Relaxed surfaces of Ba3Bi2Te2S4 (R-3m)

Miller indices refer to the conventional cell with roughly a = 4.4 Å, c = 62.3 Å. A slab's termination, or an adsorbate's site, needn't be the most stable one. Unless it was free, the lattice is the bulk crystal's, which may come from another functional.

A (0001) slab (3 Ba, 2 Bi, 4 S and 2 Te atoms), relaxed in r2SCAN+rVV10:
11
Lattice="4.4073 0 0 -2.2037 3.8168 0 0 0 33.8645" pbc="T T F"
Te 0 0 7.894
Bi 2.204 1.272 9.588
S 0 2.545 11.324
Ba 0 0 13.155
S 2.204 1.272 15.044
Ba 0 2.545 16.932
S 0 0 18.821
Ba 2.204 1.272 20.71
S 0 2.545 22.541
Bi 0 0 24.277
Te 2.204 1.272 25.971
